Relaxed structures from a DFT study of SiH3(NiPr2) adsorbed on bare C54-TiSi2(001)

They can include metastable forms and reference structures, such as a clean host or a free molecule. Learned potentials proposed many of the starting structures, and made any amorphous part.

The free adsorbate (6 C, 17 H, 1 N and 1 Si atoms), relaxed in optB88-vdW:
25
pbc="F F F"
Si -2.201 -0.052 0.426
H -2.933 -0.836 -0.619
H -2.7 1.346 0.347
H -2.552 -0.651 1.741
C 1.424 -0.886 1.663
C 0.258 -1.252 0.736
C 0.717 -2.146 -0.425
N -0.482 -0.059 0.282
C 0.257 0.915 -0.548
C -0.333 1.045 -1.959
C 0.359 2.28 0.143
H 2.192 -0.308 1.134
H 1.068 -0.289 2.51
H 1.905 -1.792 2.052
H -0.456 -1.839 1.335
H 1.45 -1.632 -1.06
H -0.134 -2.435 -1.052
H 1.193 -3.06 -0.047
H 1.278 0.526 -0.66
H -1.351 1.458 -1.922
H -0.378 0.07 -2.456
H 0.273 1.722 -2.574
H 0.819 2.177 1.131
H 0.962 2.976 -0.453
H -0.636 2.723 0.276

A slab (64 Si and 32 Ti atoms), relaxed in vdW-DF2 with the first 48 atoms held:
96
Lattice="12.8861 0 0 -1.8106 12.8293 0 0 0 27.729" pbc="T T F"
Si 5.096 0.261 5.135
Ti 2.303 0.802 5.135
Si 12.396 1.342 5.135
Si 9.702 1.865 5.135
Ti 6.909 2.405 5.135
Si 4.116 2.946 5.135
Si 1.421 3.468 5.135
Ti 11.515 4.009 5.135
Si 8.722 4.55 5.135
Si 6.028 5.072 5.135
Ti 3.235 5.613 5.135
Si 0.442 6.154 5.135
Si 10.634 6.676 5.135
Ti 7.841 7.217 5.135
Si 5.048 7.757 5.135
Si 2.354 8.28 5.135
Ti -0.44 8.82 5.135
Si 9.654 9.361 5.135
Si 6.959 9.883 5.135
Ti 4.166 10.424 5.135
Si 1.373 10.964 5.135
Si -1.321 11.486 5.135
Ti 8.773 12.027 5.135
Si 5.979 12.568 5.135
Ti 0 0 7.319
Si 10.093 0.541 7.319
Si 7.399 1.063 7.319
Ti 4.606 1.604 7.319
Si 1.813 2.144 7.319
Si 12.005 2.666 7.319
Ti 9.212 3.207 7.319
Si 6.419 3.749 7.319
Si 3.725 4.27 7.319
Ti 0.931 4.811 7.319
Si 11.025 5.352 7.319
Si 8.331 5.873 7.319
Ti 5.538 6.415 7.319
Si 2.745 6.956 7.319
Si 0.05 7.478 7.319
Ti 10.144 8.019 7.319
Si 7.35 8.559 7.319
Si 4.656 9.081 7.319
Ti 1.864 9.622 7.319
Si -0.929 10.163 7.319
Si 9.262 10.685 7.319
Ti 6.469 11.226 7.319
Si 3.677 11.766 7.319
Si 0.982 12.288 7.319
Si 3.655 0.544 9.417
Ti 6.449 0.014 9.532
Si 0.974 0.975 9.513
Ti 11.034 1.63 9.508
Si 8.303 2.199 9.538
Si 5.521 2.655 9.498
Si 0.089 3.722 9.488
Si 10.114 4.28 9.482
Si 4.562 5.415 9.485
Si 9.137 6.939 9.506
Si 0.976 8.51 9.466
Si 10.995 9.091 9.456
Si 10.107 11.862 9.491
Si 7.38 12.264 9.458
Ti 2.764 3.212 9.556
Ti 7.37 4.809 9.563
Si 1.878 5.788 9.554
Ti -0.884 6.408 9.606
Si 6.539 7.485 9.559
Ti 3.658 8.083 9.577
Ti 8.309 9.591 9.584
Si 5.464 10.198 9.556
Si 2.811 10.725 9.576
Ti 0.013 11.157 9.586
Si 11.568 3.943 11.438
Si 11.536 0.253 11.632
Ti 8.702 0.761 11.555
Si 5.916 1.531 11.634
Ti 0.69 2.316 11.61
Ti 5.19 4.094 11.573
Si 4.292 6.579 11.643
Ti 1.444 7.184 11.634
Si 9.989 7.923 11.625
Si -0.391 8.976 11.555
Ti 10.42 10.492 11.595
Ti 2.201 12.309 11.623
Ti 9.513 5.476 11.656
Si 6.785 6.339 11.744
Ti 5.949 8.846 11.688
Si 2.299 9.699 11.748
Si 7.746 11.169 11.671
Si 5.118 11.386 11.733
Si -0.649 12.525 11.73
Si 7.899 3.222 11.763
Si 2.395 4.733 11.908
Si 3.216 2.555 12.185
Si 11.944 6.328 12.347
Si 8.306 9.218 12.798
